Relaxed structures from a DFT study of these cases:
- Br in place of one Sc atom 2.6 Å below the Sc-terminated ScSi(010) surface; axes c < a < b
- Br in place of one Sc atom 4.8 Å below the Sc-terminated ScSi(010) surface; axes c < a < b

They can include metastable forms, forms that only their symmetry keeps from distorting, and reference structures, such as a clean host or a free molecule. Many lattices were held, and may come from another functional. Learned potentials proposed many of the starting structures, and made any amorphous part.

A slab (1 Br, 23 Sc and 24 Si atoms), relaxed in rev-vdW-DF2 with the first 16 atoms held:
48
Lattice="7.9506 0 0 -3.9753 7.3165 0 0 0 26.1" pbc="T T F"
Sc 1.988 2.744 5.5
Sc 5.963 2.744 5.5
Sc -1.988 6.402 5.5
Sc 1.988 6.402 5.5
Si 0 0.915 6.062
Si 3.975 0.915 6.062
Si 0 4.573 6.062
Si 3.975 4.573 6.062
Si 0 2.744 7.682
Si 3.975 2.744 7.682
Si 0 6.402 7.682
Si 3.975 6.402 7.682
Sc 1.988 0.915 8.244
Sc 5.963 0.915 8.244
Sc -1.988 4.573 8.244
Sc 1.988 4.573 8.244
Sc -0.003 2.743 10.434
Sc 3.973 2.743 10.434
Sc -0.001 6.403 10.433
Sc 3.971 6.403 10.433
Si 1.985 0.917 10.999
Si 5.961 0.914 10.997
Si -1.99 4.569 10.996
Si 1.985 4.574 10.999
Si 1.985 2.743 12.618
Si 5.96 2.742 12.612
Si -1.991 6.402 12.601
Si 1.985 6.403 12.61
Sc -0.001 0.914 13.194
Sc 3.97 0.914 13.193
Sc -0.002 4.572 13.174
Sc 3.971 4.571 13.174
Sc 1.982 2.743 15.406
Sc 5.957 2.706 15.367
Sc -1.993 6.413 15.352
Sc 1.982 6.418 15.365
Si -0.012 4.56 15.923
Si 3.976 4.56 15.922
Si 0.01 0.928 15.968
Si 3.953 0.928 15.967
Si -0.113 6.396 17.474
Si 4.076 6.395 17.473
Si 0.051 2.75 17.572
Si 3.915 2.752 17.57
Sc -1.993 4.528 18.029
Sc 5.957 0.806 18.164
Sc 1.982 4.742 18.16
Br 1.986 6.49 20.344

A slab (1 Br, 23 Sc and 24 Si atoms), relaxed in rev-vdW-DF2 with the first 16 atoms held:
48
Lattice="7.9506 0 0 -3.9753 7.3165 0 0 0 26.1" pbc="T T F"
Sc 1.988 2.744 5.5
Sc 5.963 2.744 5.5
Sc -1.988 6.402 5.5
Sc 1.988 6.402 5.5
Si 0 0.915 6.062
Si 3.975 0.915 6.062
Si 0 4.573 6.062
Si 3.975 4.573 6.062
Si 0 2.744 7.682
Si 3.975 2.744 7.682
Si 0 6.402 7.682
Si 3.975 6.402 7.682
Sc 1.988 0.915 8.244
Sc 5.963 0.915 8.244
Sc -1.988 4.573 8.244
Sc 1.988 4.573 8.244
Sc -0.045 2.744 10.418
Sc 4.017 2.744 10.418
Sc -0.002 6.402 10.444
Sc 3.974 6.402 10.445
Si 1.986 0.802 10.939
Si 1.985 4.686 10.936
Si 5.961 0.918 11.04
Si -1.989 4.57 11.041
Si 1.986 2.744 12.15
Si 5.961 2.744 12.679
Si -1.989 6.379 12.691
Si 1.986 6.425 12.689
Sc 0.05 0.95 13.24
Sc 3.922 0.95 13.24
Sc 0.052 4.537 13.24
Sc 3.92 4.537 13.241
Br 1.987 2.74 14.57
Sc 5.962 2.743 15.454
Sc -1.989 6.366 15.458
Sc 1.986 6.437 15.458
Si -0.008 0.883 16.073
Si 3.981 0.884 16.073
Si -0.007 4.602 16.073
Si 3.98 4.602 16.073
Si -0.011 2.743 17.668
Si 3.985 2.743 17.669
Si 0 6.402 17.718
Si 3.974 6.401 17.718
Sc 1.987 0.954 18.026
Sc 1.987 4.532 18.027
Sc 5.962 0.908 18.146
Sc -1.988 4.578 18.145

A slab (1 Br, 23 Sc and 24 Si atoms), relaxed in rev-vdW-DF2 with the first 16 atoms held:
48
Lattice="7.9506 0 0 -3.9753 7.3165 0 0 0 26.1" pbc="T T F"
Sc 1.988 2.744 5.5
Sc 5.963 2.744 5.5
Sc -1.988 6.402 5.5
Sc 1.988 6.402 5.5
Si 0 0.915 6.062
Si 3.975 0.915 6.062
Si 0 4.573 6.062
Si 3.975 4.573 6.062
Si 0 2.744 7.682
Si 3.975 2.744 7.682
Si 0 6.402 7.682
Si 3.975 6.402 7.682
Sc 1.988 0.915 8.244
Sc 5.963 0.915 8.244
Sc -1.988 4.573 8.244
Sc 1.988 4.573 8.244
Sc -0.002 2.758 10.445
Sc 3.973 2.753 10.413
Sc -0.002 6.389 10.445
Sc 3.973 6.393 10.412
Si 1.985 0.915 10.978
Si 5.961 0.915 10.978
Si -1.984 4.573 11.014
Si 1.98 4.573 11.014
Si 1.969 2.725 12.56
Si 5.978 2.725 12.561
Si -1.974 6.421 12.559
Si 1.97 6.421 12.559
Sc -0.002 0.858 13.172
Sc 3.973 0.971 13.171
Sc 3.973 4.572 13.153
Br -0.003 4.581 14.1
Sc 1.906 2.78 15.405
Sc 6.036 2.78 15.405
Sc -1.917 6.359 15.404
Sc 1.909 6.359 15.404
Si -0.004 0.896 15.94
Si 3.971 0.924 15.938
Si 3.971 4.568 15.918
Si -0.004 4.56 16.582
Si 3.971 2.732 17.604
Si 3.971 6.402 17.605
Si -0.005 2.647 17.897
Si -0.005 6.485 17.883
Sc 1.984 0.909 18.046
Sc 5.958 0.909 18.046
Sc -2.092 4.566 18.127
Sc 2.083 4.566 18.126

A slab (1 Br, 23 Sc and 24 Si atoms), relaxed in rev-vdW-DF2 with the first 16 atoms held:
48
Lattice="7.9506 0 0 -3.9753 7.3165 0 0 0 26.1" pbc="T T F"
Sc 1.988 2.744 5.5
Sc 5.963 2.744 5.5
Sc -1.988 6.402 5.5
Sc 1.988 6.402 5.5
Si 0 0.915 6.062
Si 3.975 0.915 6.062
Si 0 4.573 6.062
Si 3.975 4.573 6.062
Si 0 2.744 7.682
Si 3.975 2.744 7.682
Si 0 6.402 7.682
Si 3.975 6.402 7.682
Sc 1.988 0.915 8.244
Sc 5.963 0.915 8.244
Sc -1.988 4.573 8.244
Sc 1.988 4.573 8.244
Sc -0.002 2.75 10.449
Sc 3.973 2.76 10.418
Sc -0.002 6.392 10.443
Sc 3.973 6.39 10.415
Si 1.985 0.918 10.991
Si 5.961 0.918 10.991
Si -1.98 4.57 11.006
Si 1.975 4.57 11.006
Si -1.948 6.405 12.55
Si 1.942 6.404 12.55
Si 1.942 2.743 12.573
Si 6.003 2.743 12.573
Sc -0.003 0.841 13.192
Sc 3.972 0.997 13.171
Sc 3.972 4.579 13.162
Br -0.004 4.514 14.458
Sc -1.985 6.384 15.332
Sc 1.977 6.385 15.332
Sc 1.903 2.777 15.424
Sc 6.04 2.776 15.424
Si 3.971 0.972 15.927
Si -0.004 0.898 16.032
Si 3.971 4.552 15.985
Si -0.004 6.234 17.176
Si 3.972 6.367 17.617
Si -0.003 2.667 17.697
Si 3.971 2.787 17.663
Sc 2.105 0.79 18.152
Sc 5.837 0.79 18.152
Sc -1.895 4.639 18.214
Sc 1.887 4.639 18.214
Si -0.004 6.421 19.493
